Relaxed structures from a DFT study of interstitial B at the 90° Shockley partial in Si (Fd-3m)

They can include metastable forms and reference structures, such as a clean host or a free molecule. Learned potentials proposed many of the starting structures, and made any amorphous part.

The defect in the dipole's cell (BSi576, charge +1), relaxed in r2SCAN:
577
Lattice="18.8602 -18.9094 0.0129 21.0645 18.9094 -0.0214 0 0 15.3992" pbc="T T T"
Si 19.642 -16.153 0.018
Si 21.83 -15.347 0.02
Si 15.074 -12.996 0.008
Si 21.739 -12.99 0.014
Si 17.296 -12.2 0.017
Si 23.923 -12.158 0.013
Si 10.548 -9.853 0.012
Si 17.263 -9.834 0.011
Si 23.898 -9.816 0.009
Si 19.489 -9.049 0.011
Si 19.519 -6.689 0.012
Si 26.124 -6.692 0.003
Si 8.255 -5.879 0.005
Si 15.071 -5.892 0.005
Si 21.747 -5.899 0.009
Si 28.333 -5.913 0.03
Si 28.37 -3.561 0.046
Si 15.169 -3.526 0.004
Si 21.851 -3.54 0.01
Si 3.681 -2.76 0.019
Si 17.444 -2.753 0.006
Si 24.085 -2.748 0.003
Si 17.741 -0.404 0.015
Si 1.085 0.393 0.029
Si 19.982 0.399 -0.001
Si 20.273 2.746 0.014
Si 26.991 2.692 0.03
Si 7.341 2.792 0.001
Si 13.743 2.898 0.016
Si 29.296 3.441 0.018
Si 22.531 3.537 0.021
Si 15.953 3.607 0.006
Si 36.243 3.55 0
Si 29.36 5.833 0.007
Si 16.014 5.942 0.009
Si 22.617 5.893 0.007
Si 24.867 6.645 0.023
Si 18.225 6.709 0.004
Si 24.895 9.02 0.013
Si 11.64 9.067 -0.008
Si 18.247 9.055 0.005
Si 13.847 9.827 0.025
Si 20.455 9.844 -0.001
Si 27.123 9.821 0.012
Si 20.422 12.2 -0.004
Si 27.102 12.2 0.002
Si 16.019 12.939 -0.011
Si 22.631 12.989 -0.006
Si 22.539 15.348 -0.008
Si 18.107 16.125 -0.011
Si 3.351 -0.4 0.081
Si 7.63 0.429 0.071
Si 13.824 12.16 0.059
Si 30.588 -2.845 0.162
Si 13.348 0.616 0.262
Si 31.133 -0.597 0.663
Si 11.135 0.619 1.254
Si 33.338 -0.606 1.659
Si 11.719 -3.42 1.805
Si 10.578 2.87 1.76
Si 16.328 -16.154 1.94
Si 18.529 -15.345 1.946
Si 18.425 -12.989 1.938
Si 25.024 -12.957 1.923
Si 13.909 -12.247 1.936
Si 20.632 -12.196 1.937
Si 13.893 -9.854 1.926
Si 20.597 -9.84 1.933
Si 27.185 -9.816 1.907
Si 16.136 -9.059 1.938
Si 29.402 -9.089 1.927
Si 9.422 -9.027 1.931
Si 22.805 -9.039 1.935
Si 29.395 -6.767 1.935
Si 16.167 -6.682 1.941
Si 22.832 -6.688 1.934
Si 9.431 -6.625 1.926
Si 18.415 -5.904 1.938
Si 25.046 -5.904 1.928
Si 11.686 -5.819 1.867
Si 25.132 -3.552 1.933
Si 4.834 -3.537 1.948
Si 18.519 -3.541 1.941
Si 33.746 -2.897 1.929
Si 14.057 -2.697 1.908
Si 20.77 -2.749 1.933
Si 21.049 -0.4 1.917
Si 27.56 -0.387 1.922
Si 23.321 0.392 1.875
Si 37.715 0.397 1.913
Si 23.649 2.734 1.939
Si 4.077 2.76 1.934
Si 16.966 2.757 1.936
Si 32.752 3.377 1.903
Si 19.193 3.545 1.933
Si 6.228 3.61 1.905
Si 12.712 3.733 1.921
Si 25.978 5.8 1.945
Si 32.721 5.819 1.898
Si 19.296 5.9 1.929
Si 12.733 6.041 1.931
Si 28.217 6.624 1.925
Si 14.948 6.74 1.935
Si 21.521 6.692 1.93
Si 8.341 6.771 1.862
Si 28.263 9.031 1.94
Si 14.951 9.068 1.946
Si 21.554 9.051 1.927
Si 17.152 9.846 1.929
Si 23.779 9.839 1.925
Si 17.117 12.188 1.927
Si 23.755 12.204 1.922
Si 19.31 12.983 1.923
Si 25.977 13.005 1.925
Si 19.215 15.333 1.914
Si 21.399 16.137 1.915
Si 21.087 18.497 1.926
Si 31.59 -6.009 2.021
Si 27.338 -2.756 1.977
Si 7.057 -2.705 1.956
Si 14.529 -0.369 2.009
Si 4.48 0.413 2
Si 16.747 0.403 1.961
Si 30.323 2.603 1.995
Si 31.571 -3.683 2.089
Si 6.793 -0.338 2.107
Si 25.98 3.407 2.096
Si 29.781 0.305 2.342
Si 11.233 -0.339 3.462
Si 34.262 0.318 3.674
Si 9.468 3.686 3.695
Si 26.088 -9.067 3.84
Si 12.786 -9.019 3.845
Si 12.794 -6.62 3.824
Si 10.659 -2.646 3.753
Si 24.343 -0.363 3.827
Si 36.578 -0.424 3.785
Si 1.106 0.401 3.846
Si 26.525 0.591 3.786
Si 33.999 2.682 3.829
Si 13.685 2.786 3.828
Si 22.52 3.531 3.844
Si 36.223 3.535 3.837
Si 22.629 5.895 3.847
Si 9.449 6.011 3.764
Si 24.877 6.678 3.843
Si 31.6 6.678 3.849
Si 24.905 9.053 3.845
Si 20.414 12.189 3.848
Si 27.145 12.252 3.846
Si 22.621 12.979 3.846
Si 22.521 15.336 3.841
Si 18.112 16.138 3.838
Si 19.651 -16.149 3.869
Si 21.836 -15.342 3.87
Si 15.07 -13.011 3.856
Si 21.735 -12.991 3.862
Si 17.295 -12.21 3.861
Si 23.926 -12.192 3.858
Si 10.543 -9.811 3.86
Si 17.264 -9.845 3.859
Si 23.889 -9.849 3.856
Si 19.491 -9.055 3.858
Si 19.525 -6.693 3.857
Si 26.089 -6.739 3.851
Si 28.302 -6.032 3.856
Si 15.057 -5.864 3.863
Si 21.75 -5.892 3.856
Si 8.319 -5.8 3.863
Si 28.317 -3.724 3.868
Si 34.819 -3.614 3.877
Si 15.128 -3.487 3.869
Si 21.86 -3.532 3.853
Si 8.31 -3.385 3.854
Si 3.656 -2.77 3.864
Si 17.421 -2.74 3.867
Si 24.089 -2.726 3.85
Si 3.338 -0.409 3.87
Si 17.722 -0.391 3.922
Si 13.43 0.428 3.901
Si 19.994 0.397 3.872
Si 20.269 2.748 3.855
B 26.818 2.661 3.867
Si 7.295 2.894 3.857
Si 28.86 3.253 3.938
Si 15.903 3.555 3.857
Si 31.149 4.067 3.915
Si 29.287 5.836 3.909
Si 15.991 5.907 3.859
Si 18.207 6.687 3.852
Si 11.641 6.778 3.852
Si 18.236 9.037 3.85
Si 11.635 9.098 3.859
Si 13.854 9.818 3.878
Si 20.444 9.833 3.851
Si 27.141 9.858 3.853
Si 13.839 12.141 3.91
Si 16.018 12.953 3.861
Si 30.457 -2.875 4.025
Si 7.704 0.604 4.123
Si 29.887 -0.631 4.546
Si 9.908 0.61 5.124
Si 27.656 -0.56 5.495
Si 10.446 2.854 5.628
Si 25.947 3.436 5.593
Si 11.709 -3.431 5.739
Si 33.433 -0.441 5.715
Si 37.703 0.388 5.706
Si 8.356 6.751 5.715
Si 21.109 18.504 5.743
Si 16.305 -16.163 5.789
Si 18.512 -15.357 5.791
Si 18.414 -12.998 5.79
Si 25.022 -12.943 5.796
Si 13.943 -12.21 5.778
Si 20.623 -12.206 5.788
Si 13.909 -9.83 5.771
Si 20.587 -9.85 5.786
Si 27.192 -9.825 5.76
Si 22.795 -9.056 5.78
Si 29.397 -9.06 5.795
Si 9.421 -9.036 5.797
Si 16.149 -9.05 5.781
Si 16.178 -6.68 5.778
Si 22.815 -6.709 5.781
Si 29.392 -6.736 5.803
Si 9.43 -6.636 5.788
Si 31.599 -6.001 5.844
Si 18.424 -5.905 5.781
Si 25.025 -5.937 5.775
Si 11.68 -5.829 5.764
Si 4.819 -3.554 5.78
Si 25.084 -3.6 5.776
Si 18.531 -3.546 5.779
Si 27.283 -2.857 5.756
Si 33.707 -2.805 5.783
Si 7.026 -2.708 5.771
Si 14.017 -2.692 5.818
Si 20.781 -2.75 5.778
Si 21.065 -0.402 5.788
Si 4.319 0.407 5.822
Si 16.589 0.409 5.846
Si 23.302 0.405 5.763
Si 23.632 2.746 5.758
Si 4.081 2.772 5.783
Si 16.954 2.751 5.785
Si 19.19 3.538 5.776
Si 32.874 3.479 5.828
Si 6.237 3.631 5.801
Si 12.658 3.587 5.754
Si 25.962 5.82 5.752
Si 12.701 5.933 5.762
Si 19.294 5.896 5.776
Si 32.771 5.882 5.79
Si 14.914 6.697 5.785
Si 21.523 6.683 5.771
Si 28.194 6.653 5.835
Si 14.934 9.037 5.799
Si 21.554 9.043 5.773
Si 28.255 9.046 5.778
Si 17.143 9.814 5.776
Si 23.779 9.827 5.771
Si 17.12 12.156 5.773
Si 23.75 12.192 5.769
Si 19.306 12.981 5.771
Si 25.97 12.99 5.77
Si 19.219 15.338 5.766
Si 21.406 16.14 5.767
Si 31.577 -3.678 5.897
Si 6.528 -0.373 5.883
Si 14.265 -0.33 5.947
Si 30.585 2.62 5.941
Si 31.24 0.327 6.176
Si 9.814 -0.371 7.31
Si 26.771 0.333 7.543
Si 10.407 -2.68 7.597
Si 24.446 -0.407 7.636
Si 34.531 0.35 7.612
Si 26.981 2.693 7.61
Si 9.465 3.678 7.588
Si 9.44 6.001 7.642
Si 19.643 -16.153 7.719
Si 21.83 -15.347 7.718
Si 15.069 -12.998 7.716
Si 21.739 -12.99 7.713
Si 17.292 -12.201 7.714
Si 23.923 -12.158 7.712
Si 10.547 -9.858 7.717
Si 17.262 -9.836 7.712
Si 23.898 -9.816 7.708
Si 19.488 -9.05 7.711
Si 12.784 -9.05 7.699
Si 26.105 -9.032 7.685
Si 12.814 -6.663 7.675
Si 19.518 -6.69 7.711
Si 26.125 -6.692 7.699
Si 8.255 -5.88 7.712
Si 15.07 -5.894 7.705
Si 21.746 -5.899 7.708
Si 28.334 -5.913 7.716
Si 28.372 -3.562 7.719
Si 34.81 -3.638 7.687
Si 8.183 -3.507 7.699
Si 15.168 -3.527 7.704
Si 21.85 -3.541 7.708
Si 3.68 -2.76 7.72
Si 17.443 -2.754 7.704
Si 24.084 -2.749 7.7
Si 17.74 -0.404 7.712
Si 36.74 -0.422 7.666
Si 1.084 0.393 7.731
Si 19.981 0.399 7.692
Si 20.275 2.746 7.697
Si 7.341 2.792 7.701
Si 13.744 2.899 7.717
Si 22.533 3.537 7.688
Si 36.241 3.548 7.707
Si 15.954 3.607 7.707
Si 29.356 5.829 7.728
Si 16.014 5.943 7.709
Si 22.617 5.893 7.7
Si 24.867 6.643 7.686
Si 31.599 6.65 7.712
Si 11.644 6.744 7.683
Si 18.226 6.709 7.702
Si 24.895 9.018 7.691
Si 11.64 9.067 7.691
Si 18.246 9.055 7.705
Si 13.847 9.826 7.725
Si 20.455 9.844 7.698
Si 27.124 9.818 7.711
Si 20.422 12.199 7.697
Si 27.102 12.198 7.698
Si 16.02 12.937 7.689
Si 22.631 12.989 7.695
Si 22.538 15.348 7.693
Si 18.109 16.123 7.69
Si 3.351 -0.401 7.781
Si 7.63 0.429 7.772
Si 34.044 2.676 7.761
Si 29.278 3.437 7.764
Si 13.824 12.159 7.758
Si 30.593 -2.854 7.855
Si 13.349 0.616 7.963
Si 31.139 -0.615 8.378
Si 11.135 0.619 8.955
Si 33.343 -0.614 9.37
Si 11.72 -3.421 9.505
Si 10.579 2.871 9.46
Si 16.332 -16.151 9.647
Si 18.531 -15.345 9.645
Si 18.423 -12.989 9.637
Si 25.023 -12.957 9.622
Si 13.896 -12.253 9.639
Si 20.63 -12.196 9.635
Si 13.893 -9.861 9.63
Si 20.597 -9.84 9.633
Si 27.184 -9.815 9.606
Si 16.133 -9.06 9.639
Si 29.4 -9.086 9.624
Si 9.427 -9.039 9.644
Si 22.805 -9.04 9.634
Si 29.393 -6.765 9.629
Si 16.166 -6.684 9.641
Si 22.832 -6.69 9.632
Si 9.434 -6.634 9.629
Si 18.413 -5.905 9.637
Si 25.047 -5.906 9.626
Si 11.686 -5.821 9.569
Si 25.136 -3.554 9.627
Si 4.834 -3.539 9.647
Si 18.517 -3.541 9.64
Si 33.747 -2.904 9.63
Si 20.768 -2.75 9.63
Si 14.058 -2.698 9.607
Si 21.044 -0.399 9.613
Si 27.602 -0.427 9.587
Si 23.316 0.389 9.563
Si 37.715 0.398 9.619
Si 23.617 2.738 9.616
Si 4.077 2.76 9.633
Si 16.974 2.757 9.633
Si 32.725 3.384 9.639
Si 19.204 3.544 9.627
Si 25.907 3.487 9.597
Si 6.227 3.61 9.604
Si 12.713 3.734 9.623
Si 32.723 5.798 9.623
Si 19.298 5.899 9.627
Si 25.98 5.86 9.618
Si 12.733 6.042 9.632
Si 14.949 6.741 9.635
Si 21.523 6.691 9.625
Si 8.341 6.771 9.562
Si 21.556 9.05 9.624
Si 28.265 9.027 9.636
Si 14.951 9.068 9.647
Si 17.152 9.845 9.63
Si 23.784 9.828 9.617
Si 17.117 12.187 9.628
Si 23.758 12.197 9.619
Si 19.31 12.982 9.624
Si 25.978 13.002 9.624
Si 19.214 15.332 9.617
Si 21.399 16.136 9.617
Si 21.086 18.496 9.627
Si 31.588 -6.01 9.72
Si 27.352 -2.783 9.659
Si 7.056 -2.705 9.656
Si 14.53 -0.369 9.709
Si 4.48 0.413 9.701
Si 16.749 0.403 9.66
Si 30.377 2.636 9.728
Si 28.239 6.628 9.664
Si 31.57 -3.686 9.791
Si 6.793 -0.339 9.807
Si 29.799 0.335 10.026
Si 11.235 -0.339 11.162
Si 34.255 0.332 11.382
Si 9.468 3.687 11.395
Si 26.087 -9.066 11.539
Si 12.775 -9.028 11.545
Si 12.792 -6.628 11.523
Si 24.072 -2.758 11.549
Si 10.659 -2.646 11.453
Si 24.289 -0.404 11.525
Si 36.568 -0.423 11.486
Si 1.107 0.401 11.546
Si 26.507 0.371 11.479
Si 33.987 2.698 11.529
Si 13.69 2.786 11.527
Si 22.525 3.538 11.546
Si 36.211 3.531 11.535
Si 22.626 5.9 11.547
Si 9.448 6.012 11.464
Si 24.872 6.677 11.544
Si 24.908 9.051 11.545
Si 20.415 12.186 11.548
Si 27.146 12.25 11.545
Si 22.624 12.971 11.545
Si 22.522 15.331 11.54
Si 18.108 16.14 11.539
Si 19.653 -16.149 11.568
Si 21.837 -15.341 11.57
Si 15.067 -13.012 11.556
Si 21.733 -12.991 11.561
Si 17.29 -12.212 11.56
Si 23.925 -12.192 11.557
Si 10.547 -9.869 11.561
Si 17.263 -9.847 11.558
Si 23.889 -9.849 11.555
Si 19.488 -9.059 11.558
Si 19.52 -6.699 11.556
Si 26.089 -6.738 11.551
Si 28.304 -6.036 11.555
Si 15.054 -5.867 11.563
Si 21.744 -5.903 11.556
Si 8.32 -5.802 11.562
Si 28.325 -3.729 11.566
Si 34.816 -3.616 11.581
Si 15.127 -3.489 11.569
Si 21.846 -3.548 11.552
Si 8.311 -3.387 11.553
Si 3.656 -2.772 11.564
Si 17.421 -2.74 11.566
Si 3.338 -0.41 11.57
Si 17.724 -0.391 11.621
Si 13.432 0.428 11.601
Si 19.996 0.397 11.573
Si 20.274 2.748 11.555
Si 26.975 2.697 11.578
Si 7.295 2.895 11.556
Si 15.909 3.555 11.556
Si 29.353 5.818 11.613
Si 15.993 5.907 11.559
Si 31.603 6.636 11.552
Si 18.21 6.685 11.552
Si 11.639 6.781 11.552
Si 18.238 9.035 11.55
Si 11.632 9.103 11.559
Si 13.852 9.82 11.579
Si 20.448 9.831 11.551
Si 27.146 9.857 11.553
Si 13.836 12.143 11.612
Si 16.017 12.952 11.562
Si 30.46 -2.87 11.726
Si 29.311 3.421 11.676
Si 7.704 0.605 11.823
Si 29.9 -0.621 12.233
Si 9.908 0.61 12.823
Si 27.689 -0.611 13.225
Si 10.446 2.854 13.326
Si 11.71 -3.431 13.438
Si 33.41 -0.439 13.412
Si 37.701 0.39 13.403
Si 8.355 6.752 13.414
Si 21.107 18.504 13.442
Si 16.309 -16.16 13.48
Si 18.514 -15.357 13.49
Si 18.414 -12.998 13.488
Si 25.022 -12.942 13.496
Si 13.942 -12.203 13.479
Si 20.622 -12.206 13.488
Si 20.587 -9.85 13.486
Si 13.916 -9.827 13.467
Si 27.191 -9.824 13.461
Si 22.795 -9.057 13.48
Si 29.395 -9.056 13.497
Si 9.425 -9.043 13.484
Si 16.152 -9.045 13.48
Si 16.181 -6.678 13.477
Si 22.815 -6.711 13.482
Si 29.389 -6.732 13.508
Si 9.433 -6.642 13.483
Si 31.596 -5.998 13.547
Si 18.425 -5.903 13.48
Si 25.025 -5.94 13.476
Si 11.68 -5.828 13.461
Si 4.819 -3.556 13.48
Si 25.084 -3.605 13.48
Si 18.531 -3.544 13.479
Si 27.293 -2.891 13.471
Si 33.7 -2.8 13.483
Si 7.026 -2.708 13.469
Si 14.018 -2.692 13.518
Si 20.781 -2.75 13.48
Si 21.064 -0.4 13.492
Si 4.319 0.407 13.521
Si 16.591 0.409 13.546
Si 23.303 0.403 13.475
Si 4.08 2.772 13.483
Si 16.96 2.751 13.487
Si 23.599 2.751 13.483
Si 19.198 3.537 13.482
Si 25.872 3.522 13.504
Si 32.855 3.509 13.48
Si 6.236 3.632 13.501
Si 12.659 3.588 13.452
Si 12.701 5.934 13.461
Si 19.296 5.895 13.478
Si 25.966 5.884 13.482
Si 32.788 5.882 13.468
Si 14.915 6.697 13.483
Si 21.524 6.682 13.476
Si 28.218 6.665 13.5
Si 14.934 9.037 13.499
Si 21.555 9.042 13.475
Si 28.256 9.049 13.484
Si 17.143 9.814 13.476
Si 23.784 9.818 13.478
Si 17.12 12.155 13.473
Si 23.753 12.186 13.471
Si 19.306 12.981 13.47
Si 25.971 12.988 13.47
Si 19.218 15.338 13.464
Si 21.406 16.139 13.465
Si 31.572 -3.674 13.601
Si 6.527 -0.373 13.582
Si 14.267 -0.33 13.647
Si 30.634 2.675 13.583
Si 31.227 0.37 13.872
Si 9.814 -0.371 15.008
Si 26.778 0.334 15.243
Si 10.407 -2.679 15.295
Si 24.451 -0.406 15.346
Si 34.525 0.354 15.295
Si 9.465 3.678 15.286
Si 9.44 6.001 15.341
Si 12.786 -9.047 15.393
Si 26.105 -9.033 15.386
Si 12.815 -6.661 15.373
Si 34.808 -3.635 15.384
Si 8.184 -3.506 15.396
Si 36.734 -0.421 15.361
Si 34.045 2.685 15.375
Si 11.644 6.744 15.382
Si 31.603 6.656 15.38
